Relaxed structures from a DFT study of acetylacetone (enol) adsorbed on fluorinated monoclinic ZrO2(-111), with 18.0 F per nm²

They can include metastable forms and reference structures, such as a clean host or a free molecule. Learned potentials proposed many of the starting structures, and made any amorphous part.

A slab (C5F48H8O50Zr36), relaxed in r2SCAN+rVV10 with the first 48 atoms held:
147
Lattice="11.9703 0 0 -4.9808 11.1149 0 0 0 32" pbc="T T F"
F 9.416 1.998 5.005
F 3.769 5.708 5.004
F -1.879 9.416 5
F 6.556 1.361 5.582
F 0.907 5.067 5.582
F 7.224 8.771 5.582
F 2.499 2.95 5.812
F 8.819 6.657 5.812
F 3.168 10.36 5.813
F -0.054 2.424 5.918
F 6.268 6.127 5.92
F 0.618 9.832 5.919
F 1.662 0.015 6.116
F 7.983 3.722 6.116
F 2.332 7.427 6.116
F 10.669 0.321 6.457
F 5.018 4.027 6.457
F -0.633 7.733 6.457
Zr 9.733 2.516 6.792
Zr 4.082 6.221 6.792
Zr -1.568 9.925 6.79
O 4.276 0.652 6.855
O -1.375 4.358 6.854
O 4.945 8.062 6.856
Zr 6.382 0.217 7.083
Zr 0.731 3.923 7.081
Zr 7.05 7.628 7.082
Zr 3.832 2.529 7.253
Zr -1.818 6.235 7.253
Zr 4.502 9.94 7.253
F 8.421 0.907 7.529
F 2.77 4.612 7.528
F -2.88 8.319 7.529
Zr 0.495 0.382 7.725
Zr 6.815 4.087 7.724
Zr 1.165 7.793 7.724
F 1.828 2.098 7.913
F 8.149 5.802 7.914
F 2.499 9.507 7.915
O 5.924 2.207 7.965
O 0.273 5.912 7.965
O 6.593 9.617 7.966
O -0.662 2.122 8.224
O 5.658 5.827 8.225
O 0.008 9.533 8.225
O 8.57 3.279 8.473
O 2.92 6.984 8.473
O -2.73 10.69 8.473
O 3.845 2.946 9.223
O -1.799 6.653 9.206
O 4.53 10.383 9.193
O 6.654 0.259 9.539
O 7.322 7.666 9.527
O 1.029 3.945 9.559
O 0.226 0.294 9.848
O 6.544 4.001 9.842
O 0.892 7.675 9.839
Zr 5.546 2.038 10.172
Zr -0.097 5.728 10.162
Zr 6.199 9.445 10.167
O -1.399 4.178 10.32
Zr 6.034 6.084 10.323
O 4.895 7.87 10.271
Zr 0.385 9.773 10.305
O 4.257 0.455 10.351
Zr -0.258 2.375 10.359
O 9.743 1.755 10.55
Zr 8.619 3.555 10.529
Zr 2.963 7.225 10.52
O -1.601 9.145 10.503
Zr -2.698 10.947 10.527
O 4.069 5.431 10.559
Zr 8.463 0.179 10.738
Zr -2.852 7.584 10.749
Zr 2.815 3.83 10.825
O 8.093 5.63 11.017
O 2.435 9.301 10.982
O 1.804 1.869 11.083
O 7.356 1.997 11.384
O 1.675 5.634 11.444
O -3.997 9.372 11.393
O 4.501 2.926 11.749
O -1.131 6.671 11.719
O 5.099 10.294 11.716
O -0.143 2.766 12.393
O 6.099 6.487 12.38
O 0.328 9.843 12.377
O 3.254 7.468 12.648
O 8.906 3.831 12.667
O -2.362 11.095 12.652
O 2.982 11.076 12.81
O -3.239 7.429 12.915
O 2.437 3.608 13.022
F 0.058 0.102 13.06
F 6.475 3.856 13.053
Zr 7.801 5.582 13.103
Zr 2.14 9.211 13.06
F 5.615 1.158 13.244
Zr 1.484 1.752 13.206
F 0.852 7.449 13.373
O 9.792 1.646 13.54
F -0.116 5.115 13.531
F 6.182 8.827 13.545
Zr 7.707 1.968 13.635
Zr 2.076 5.634 13.646
O 4.133 5.276 13.68
Zr -3.679 9.459 13.66
Zr 4.567 3.36 13.82
Zr -1.23 7.104 13.757
Zr 4.997 10.828 13.779
Zr -1.397 3.447 14.098
Zr 4.899 7.138 14.11
O -1.647 9.026 14.073
Zr -0.709 10.796 14.054
F 3.395 1.715 14.346
F -2.464 5.555 14.438
F 3.85 9.177 14.412
F 6.624 5.873 14.743
F 1.117 9.837 14.727
F 0.266 2.217 14.757
F -3.216 11.071 14.878
F 6.175 2.53 15.001
F 8.569 3.263 15.02
F 2.882 6.955 15.024
F 8.215 0.602 15.094
F 1.676 4.687 15.292
F 8.026 8.444 15.265
F 6.036 10.687 15.384
F -0.426 6.899 15.484
O 4.214 3.849 15.87
F -1.085 3.911 15.91
F 5.235 7.539 15.934
F -0.652 11.113 15.938
H 2.209 3.316 16.363
O 1.978 2.471 16.803
H 6.749 4.014 16.804
C 4.681 3.612 17.046
H 5.782 5.396 17.283
C 5.922 4.324 17.447
H 2.312 0.061 17.723
C 2.855 2.076 17.685
C 4.068 2.705 17.915
C 2.412 0.883 18.438
H 6.181 4.138 18.486
H 4.616 2.414 18.799
H 1.422 1.055 18.864
H 3.122 0.604 19.21

A slab (C5F48H8O50Zr36), relaxed in r2SCAN+rVV10 with the first 48 atoms held:
147
Lattice="11.9703 0 0 -4.9808 11.1149 0 0 0 32" pbc="T T F"
F 9.416 1.998 5.005
F 3.769 5.708 5.004
F -1.879 9.416 5
F 6.556 1.361 5.582
F 0.907 5.067 5.582
F 7.224 8.771 5.582
F 2.499 2.95 5.812
F 8.819 6.657 5.812
F 3.168 10.36 5.813
F -0.054 2.424 5.918
F 6.268 6.127 5.92
F 0.618 9.832 5.919
F 1.662 0.015 6.116
F 7.983 3.722 6.116
F 2.332 7.427 6.116
F 10.669 0.321 6.457
F 5.018 4.027 6.457
F -0.633 7.733 6.457
Zr 9.733 2.516 6.792
Zr 4.082 6.221 6.792
Zr -1.568 9.925 6.79
O 4.276 0.652 6.855
O -1.375 4.358 6.854
O 4.945 8.062 6.856
Zr 6.382 0.217 7.083
Zr 0.731 3.923 7.081
Zr 7.05 7.628 7.082
Zr 3.832 2.529 7.253
Zr -1.818 6.235 7.253
Zr 4.502 9.94 7.253
F 8.421 0.907 7.529
F 2.77 4.612 7.528
F -2.88 8.319 7.529
Zr 0.495 0.382 7.725
Zr 6.815 4.087 7.724
Zr 1.165 7.793 7.724
F 1.828 2.098 7.913
F 8.149 5.802 7.914
F 2.499 9.507 7.915
O 5.924 2.207 7.965
O 0.273 5.912 7.965
O 6.593 9.617 7.966
O -0.662 2.122 8.224
O 5.658 5.827 8.225
O 0.008 9.533 8.225
O 8.57 3.279 8.473
O 2.92 6.984 8.473
O -2.73 10.69 8.473
O 3.858 2.99 9.194
O -1.813 6.685 9.219
O 4.52 10.376 9.195
O 6.689 0.248 9.529
O 0.99 3.969 9.515
O 7.328 7.587 9.521
O 0.218 0.308 9.827
O 6.56 4.005 9.845
O 0.898 7.71 9.838
Zr 5.529 2.022 10.144
Zr -0.116 5.749 10.148
Zr 6.256 9.415 10.117
O 4.26 0.449 10.218
Zr -0.273 2.367 10.309
O -1.411 4.175 10.333
Zr 6.048 6.065 10.347
O 4.931 7.855 10.303
Zr 0.402 9.782 10.331
Zr 8.608 3.542 10.528
Zr 2.966 7.245 10.521
Zr -2.693 10.937 10.546
O 9.715 1.732 10.579
O 4.089 5.438 10.588
O -1.532 9.143 10.623
Zr 8.448 0.15 10.746
Zr 2.78 3.881 10.75
Zr -2.878 7.604 10.823
O 1.764 1.933 10.995
O 8.098 5.592 11.148
O 2.477 9.309 11.054
O -3.951 9.366 11.207
O 7.302 1.96 11.397
O 1.671 5.687 11.363
O 4.446 2.888 11.696
O -1.207 6.632 11.735
O 5.198 10.285 11.684
O -0.249 2.596 12.385
O 0.517 10.183 12.395
O 6.082 6.405 12.466
O 2.837 0.281 12.581
O 3.337 7.432 12.618
O 8.943 3.647 12.665
O 8.128 0.03 12.937
O 2.402 3.737 12.91
F 0.813 7.613 12.945
F 0.245 0.127 13.026
F 6.369 3.861 12.997
Zr 1.549 1.796 13.106
O -3.269 7.359 13.089
Zr 7.818 5.457 13.237
Zr 2.223 9.244 13.157
F 0.01 4.997 13.326
F 5.598 1.469 13.581
Zr 7.695 2.063 13.613
Zr 5.286 10.893 13.615
Zr 4.391 3.421 13.705
Zr 1.978 5.784 13.733
Zr -1.146 7.092 13.712
F 6.511 8.774 13.741
O -1.523 9.026 13.936
Zr -1.293 3.403 14.032
O 4.063 5.377 14.032
Zr 4.929 7.169 14.017
Zr -0.727 10.864 13.998
O 9.704 1.64 14.067
F 4.154 9.235 14.151
F -2.215 5.363 14.267
F 3.219 1.883 14.492
Zr -3.569 8.868 14.694
F 0.447 2.321 14.752
F 7.929 3.788 14.824
F 6.827 6.338 14.845
F 2.604 7.445 14.842
F 1.135 9.786 14.757
F -3.051 10.773 14.931
F 0.259 6.615 15.067
F 7.458 1.15 15.35
F 1.913 4.66 15.288
F 5.326 3.321 15.386
F 6.136 10.674 15.356
F -2.399 7.409 15.514
F 4.377 0.057 15.881
F -1.345 3.618 15.925
O 4.884 7.645 16.03
H 3.022 10.937 16.304
F 7.639 8.703 16.419
O 3.467 10.077 16.487
C 5.186 7.803 17.256
H 6.826 6.502 17.491
C 4.246 10.118 17.54
H 9.775 1.03 17.622
H 5.263 5.749 17.745
C 5.841 6.654 17.94
C 4.958 9.007 17.949
C 9.288 0.293 18.272
H 8.282 0.665 18.481
H 5.445 9.091 18.91
H 5.948 6.811 19.01
H 9.855 0.215 19.195

A slab (C5F48H8O50Zr36), relaxed in r2SCAN+rVV10 with the first 48 atoms held:
147
Lattice="11.9703 0 0 -4.9808 11.1149 0 0 0 32" pbc="T T F"
F 9.416 1.998 5.005
F 3.769 5.708 5.004
F -1.879 9.416 5
F 6.556 1.361 5.582
F 0.907 5.067 5.582
F 7.224 8.771 5.582
F 2.499 2.95 5.812
F 8.819 6.657 5.812
F 3.168 10.36 5.813
F -0.054 2.424 5.918
F 6.268 6.127 5.92
F 0.618 9.832 5.919
F 1.662 0.015 6.116
F 7.983 3.722 6.116
F 2.332 7.427 6.116
F 10.669 0.321 6.457
F 5.018 4.027 6.457
F -0.633 7.733 6.457
Zr 9.733 2.516 6.792
Zr 4.082 6.221 6.792
Zr -1.568 9.925 6.79
O 4.276 0.652 6.855
O -1.375 4.358 6.854
O 4.945 8.062 6.856
Zr 6.382 0.217 7.083
Zr 0.731 3.923 7.081
Zr 7.05 7.628 7.082
Zr 3.832 2.529 7.253
Zr -1.818 6.235 7.253
Zr 4.502 9.94 7.253
F 8.421 0.907 7.529
F 2.77 4.612 7.528
F -2.88 8.319 7.529
Zr 0.495 0.382 7.725
Zr 6.815 4.087 7.724
Zr 1.165 7.793 7.724
F 1.828 2.098 7.913
F 8.149 5.802 7.914
F 2.499 9.507 7.915
O 5.924 2.207 7.965
O 0.273 5.912 7.965
O 6.593 9.617 7.966
O -0.662 2.122 8.224
O 5.658 5.827 8.225
O 0.008 9.533 8.225
O 8.57 3.279 8.473
O 2.92 6.984 8.473
O -2.73 10.69 8.473
O 3.852 2.951 9.202
O -1.792 6.68 9.194
O 4.52 10.366 9.223
O 1.004 3.959 9.522
O 7.327 7.669 9.539
O 6.677 0.239 9.556
O 0.224 0.295 9.844
O 6.543 3.977 9.838
O 0.896 7.705 9.846
Zr 5.553 2.026 10.159
Zr -0.12 5.74 10.162
Zr 6.219 9.445 10.171
O 4.249 0.473 10.323
Zr -0.284 2.381 10.326
O -1.423 4.165 10.262
Zr 6.039 6.071 10.307
O 4.925 7.867 10.332
Zr 0.407 9.786 10.354
Zr 8.614 3.526 10.521
O 4.057 5.442 10.514
Zr 2.954 7.24 10.524
Zr -2.685 10.963 10.533
O 9.727 1.724 10.58
O -1.559 9.166 10.554
Zr 2.798 3.881 10.744
Zr -2.838 7.589 10.746
Zr 8.462 0.13 10.816
O 1.776 1.924 11.017
O 8.089 5.596 10.992
O 2.475 9.283 11.07
O 7.328 1.939 11.423
O 1.652 5.665 11.386
O -3.949 9.402 11.387
O 4.516 2.969 11.706
O -1.21 6.593 11.716
O 5.154 10.3 11.76
O -0.22 2.797 12.381
O 6.009 6.212 12.38
O 0.529 10.172 12.393
O 8.928 3.764 12.647
O 3.285 7.379 12.638
O 2.582 0.118 12.681
O 8.65 7.383 12.825
O 2.418 3.726 12.908
F 0.141 0.179 12.983
O 3.109 11.043 13.01
Zr 1.483 1.882 13.102
Zr 7.806 5.516 13.077
F 0.744 7.516 13.074
Zr 2.165 9.169 13.18
F 6.502 3.76 13.309
F 6.328 8.625 13.373
F 5.534 1.416 13.49
Zr 7.739 1.951 13.639
F -0.128 5.134 13.554
O -1.483 9.062 13.56
Zr 4.431 3.394 13.743
Zr 1.984 5.749 13.657
Zr -3.563 9.415 13.66
O 9.806 1.564 13.784
Zr -1.307 7.13 13.772
Zr 5.24 10.754 13.809
Zr -1.411 3.444 14.122
O 4.021 5.316 14.066
Zr 4.943 7.088 14.058
Zr -0.695 10.868 14.111
F 4.048 9.107 14.281
F 3.2 1.852 14.433
F -2.456 5.493 14.42
F 0.32 2.185 14.74
F 6.751 6.078 14.736
F 0.995 9.641 14.769
F 2.481 7.34 14.886
F 8.522 3.312 15.007
F 6.921 10.155 15.025
F -3.12 8.054 15.11
F -2.647 10.676 15.051
F 7.282 1.088 15.276
F 1.717 4.729 15.258
F -0.284 7.001 15.39
F 5.267 3.201 15.455
F 4.642 0.234 15.913
F 5.078 7.506 15.915
O 4.786 11.014 15.892
F -1.089 3.841 15.951
H 11.509 0.502 16.518
H 2.164 10.507 16.702
H 3.224 9.095 16.753
C 4.21 10.946 17.033
O -0.156 1.111 17.217
C 3.026 10.068 17.208
C 9.676 0.589 18.114
C 10.889 1.25 18.135
H 2.787 9.936 18.26
H -0.579 3.171 18.784
H 9.06 0.65 18.999
C -0.677 2.172 19.218
H 0.306 1.893 19.602
H 10.564 2.196 20.023

A slab (C5F48H8O50Zr36), relaxed in r2SCAN+rVV10 with the first 48 atoms held:
147
Lattice="11.9703 0 0 -4.9808 11.1149 0 0 0 32" pbc="T T F"
F 9.416 1.998 5.005
F 3.769 5.708 5.004
F -1.879 9.416 5
F 6.556 1.361 5.582
F 0.907 5.067 5.582
F 7.224 8.771 5.582
F 2.499 2.95 5.812
F 8.819 6.657 5.812
F 3.168 10.36 5.813
F -0.054 2.424 5.918
F 6.268 6.127 5.92
F 0.618 9.832 5.919
F 1.662 0.015 6.116
F 7.983 3.722 6.116
F 2.332 7.427 6.116
F 10.669 0.321 6.457
F 5.018 4.027 6.457
F -0.633 7.733 6.457
Zr 9.733 2.516 6.792
Zr 4.082 6.221 6.792
Zr -1.568 9.925 6.79
O 4.276 0.652 6.855
O -1.375 4.358 6.854
O 4.945 8.062 6.856
Zr 6.382 0.217 7.083
Zr 0.731 3.923 7.081
Zr 7.05 7.628 7.082
Zr 3.832 2.529 7.253
Zr -1.818 6.235 7.253
Zr 4.502 9.94 7.253
F 8.421 0.907 7.529
F 2.77 4.612 7.528
F -2.88 8.319 7.529
Zr 0.495 0.382 7.725
Zr 6.815 4.087 7.724
Zr 1.165 7.793 7.724
F 1.828 2.098 7.913
F 8.149 5.802 7.914
F 2.499 9.507 7.915
O 5.924 2.207 7.965
O 0.273 5.912 7.965
O 6.593 9.617 7.966
O -0.662 2.122 8.224
O 5.658 5.827 8.225
O 0.008 9.533 8.225
O 8.57 3.279 8.473
O 2.92 6.984 8.473
O -2.73 10.69 8.473
O 3.853 2.958 9.201
O -1.795 6.677 9.19
O 4.52 10.376 9.218
O 6.671 0.248 9.549
O 1.01 3.946 9.513
O 7.319 7.662 9.521
O 0.221 0.291 9.845
O 6.549 3.988 9.84
O 0.895 7.701 9.84
Zr -0.088 5.723 10.122
Zr 5.548 2.028 10.151
Zr 6.21 9.444 10.171
O 4.245 0.467 10.31
Zr -0.279 2.369 10.329
O -1.407 4.17 10.281
Zr 6.035 6.07 10.319
O 4.92 7.868 10.325
Zr 0.398 9.787 10.345
Zr 8.616 3.545 10.523
O 4.066 5.442 10.533
Zr 2.952 7.237 10.537
Zr -2.691 10.947 10.54
O 9.723 1.738 10.569
O -1.566 9.15 10.574
Zr -2.872 7.589 10.731
Zr 8.458 0.154 10.798
Zr 2.796 3.879 10.76
O 1.789 1.904 11.023
O 8.091 5.616 11.017
O 2.458 9.306 11.045
O 7.329 1.961 11.41
O 1.663 5.656 11.372
O -3.969 9.373 11.373
O 4.508 2.959 11.701
O -1.184 6.614 11.668
O 5.131 10.309 11.76
O -0.229 2.704 12.377
O 6.038 6.269 12.397
O 0.466 10.129 12.401
O 8.945 3.8 12.647
O 3.296 7.426 12.641
O 2.624 0.071 12.679
O 2.397 3.703 12.908
O -3.25 7.388 12.868
F 0.81 7.537 12.944
F 0.152 0.136 12.959
O 3.077 11.075 12.982
Zr 1.494 1.836 13.109
Zr 7.811 5.537 13.124
Zr 2.181 9.208 13.137
F 6.491 3.773 13.238
F -0.11 5.013 13.367
F 6.292 8.649 13.392
F 5.535 1.396 13.48
Zr 7.707 1.976 13.641
Zr -1.183 7.066 13.617
Zr 4.424 3.385 13.726
Zr -3.613 9.391 13.748
O 9.767 1.573 13.785
Zr 1.942 5.726 13.75
Zr 5.221 10.768 13.805
O -1.504 8.973 13.861
O 4.01 5.301 14.021
Zr -1.407 3.423 14.093
Zr 4.911 7.094 14.08
Zr -0.709 10.837 14.124
F 4.015 9.149 14.312
F 3.216 1.841 14.435
F -2.369 5.552 14.425
F 0.301 2.133 14.734
F 6.697 5.988 14.759
F 1.031 9.611 14.759
F 2.647 7.241 14.948
F 8.495 3.377 14.979
F 6.84 10.252 15.035
F -2.72 10.756 15.045
F 0.133 6.688 15.076
F -3.597 8.167 15.241
F 7.278 1.106 15.277
F 1.758 4.569 15.262
F 5.324 3.202 15.412
F 4.638 0.202 15.923
F -1.064 3.859 15.907
F 5.152 7.578 15.91
O 4.74 11.097 15.915
H 11.405 0.657 16.501
H 3.24 9.045 16.717
H 2.177 10.453 16.651
C 4.209 10.894 17.058
C 3.022 10.01 17.179
O -0.205 1.138 17.271
C 9.718 0.392 18.212
H 2.75 9.854 18.22
C 10.919 1.068 18.268
H 9.152 0.306 19.127
H -0.46 2.831 19.241
C -0.571 1.77 19.48
H 0.419 1.401 19.753
H 10.712 1.654 20.313

A slab (C5F48H8O50Zr36), relaxed in r2SCAN+rVV10 with the first 48 atoms held:
147
Lattice="11.9703 0 0 -4.9808 11.1149 0 0 0 32" pbc="T T F"
F 9.416 1.998 5.005
F 3.769 5.708 5.004
F -1.879 9.416 5
F 6.556 1.361 5.582
F 0.907 5.067 5.582
F 7.224 8.771 5.582
F 2.499 2.95 5.812
F 8.819 6.657 5.812
F 3.168 10.36 5.813
F -0.054 2.424 5.918
F 6.268 6.127 5.92
F 0.618 9.832 5.919
F 1.662 0.015 6.116
F 7.983 3.722 6.116
F 2.332 7.427 6.116
F 10.669 0.321 6.457
F 5.018 4.027 6.457
F -0.633 7.733 6.457
Zr 9.733 2.516 6.792
Zr 4.082 6.221 6.792
Zr -1.568 9.925 6.79
O 4.276 0.652 6.855
O -1.375 4.358 6.854
O 4.945 8.062 6.856
Zr 6.382 0.217 7.083
Zr 0.731 3.923 7.081
Zr 7.05 7.628 7.082
Zr 3.832 2.529 7.253
Zr -1.818 6.235 7.253
Zr 4.502 9.94 7.253
F 8.421 0.907 7.529
F 2.77 4.612 7.528
F -2.88 8.319 7.529
Zr 0.495 0.382 7.725
Zr 6.815 4.087 7.724
Zr 1.165 7.793 7.724
F 1.828 2.098 7.913
F 8.149 5.802 7.914
F 2.499 9.507 7.915
O 5.924 2.207 7.965
O 0.273 5.912 7.965
O 6.593 9.617 7.966
O -0.662 2.122 8.224
O 5.658 5.827 8.225
O 0.008 9.533 8.225
O 8.57 3.279 8.473
O 2.92 6.984 8.473
O -2.73 10.69 8.473
O 3.851 2.963 9.198
O -1.799 6.671 9.197
O 4.521 10.374 9.203
O 6.658 0.242 9.518
O 1.006 3.945 9.511
O 7.323 7.654 9.515
O 0.223 0.289 9.84
O 6.544 3.992 9.839
O 0.894 7.699 9.839
Zr 5.559 2.019 10.127
Zr -0.093 5.724 10.124
Zr 6.224 9.432 10.133
O 4.252 0.462 10.312
Zr -0.285 2.363 10.337
O -1.399 4.166 10.303
Zr 6.036 6.067 10.336
O 4.921 7.872 10.317
Zr 0.387 9.773 10.338
Zr 8.608 3.542 10.543
Zr 2.956 7.243 10.542
Zr -2.694 10.951 10.543
O 9.722 1.736 10.565
O 4.07 5.44 10.56
O -1.579 9.148 10.565
Zr 2.769 3.883 10.748
Zr -2.881 7.588 10.748
Zr 8.424 0.177 10.759
O 1.778 1.908 11.035
O 8.097 5.613 11.031
O 2.451 9.315 11.035
O 7.323 1.958 11.374
O 1.669 5.661 11.364
O -3.98 9.371 11.369
O 4.477 2.938 11.679
O -1.173 6.638 11.679
O 5.146 10.346 11.7
O -0.256 2.625 12.407
O 6.063 6.316 12.404
O 0.42 10.031 12.405
O 8.998 3.797 12.649
O 2.661 0.082 12.659
O 3.33 7.478 12.658
O 2.4 3.693 12.903
O -3.25 7.397 12.895
O 3.073 11.098 12.909
F 0.174 0.107 12.967
F 6.503 3.803 12.967
F 0.849 7.508 12.965
Zr 1.509 1.82 13.144
Zr 7.835 5.52 13.145
Zr 2.182 9.225 13.142
F 5.544 1.282 13.345
F 6.227 8.674 13.347
F -0.096 4.987 13.353
Zr 4.495 3.362 13.624
Zr -1.156 7.068 13.624
Zr 5.166 10.77 13.653
Zr 7.595 1.974 13.796
Zr 1.946 5.678 13.795
Zr -3.699 9.383 13.787
O 9.7 1.536 14.027
O 4.054 5.242 14.015
O -1.591 8.95 14.002
Zr -1.416 3.384 14.103
Zr 4.91 7.083 14.091
Zr -0.742 10.796 14.101
F 3.298 1.875 14.43
F -2.356 5.588 14.428
F 3.976 9.256 14.416
F 0.34 2.172 14.758
F 6.666 5.884 14.756
F 1.015 9.576 14.758
F 8.399 3.467 14.958
F 2.749 7.155 14.979
F 6.567 10.311 15.043
F -2.892 10.862 14.976
F 5.836 2.943 15.062
F 0.193 6.652 15.064
F 7.377 0.804 15.26
F 1.786 4.524 15.293
F 8.125 8.217 15.282
F 4.563 0.182 15.89
F -1.035 3.969 15.855
F 5.241 7.598 15.887
H 0.129 0.449 17.073
H 1.832 8.93 17.083
H 5.28 9.85 17.262
H -0.239 2.183 17.356
C 4.583 10.665 17.397
C 10.033 0.896 17.543
H 3.445 8.261 17.452
C -0.463 1.16 17.647
O 9.231 1.851 17.664
C 2.705 9.004 17.735
C 3.258 10.38 17.672
O 7.382 0.215 17.945
H 7.917 1.084 17.852
H -0.184 1.041 18.699
H 2.356 8.806 18.751
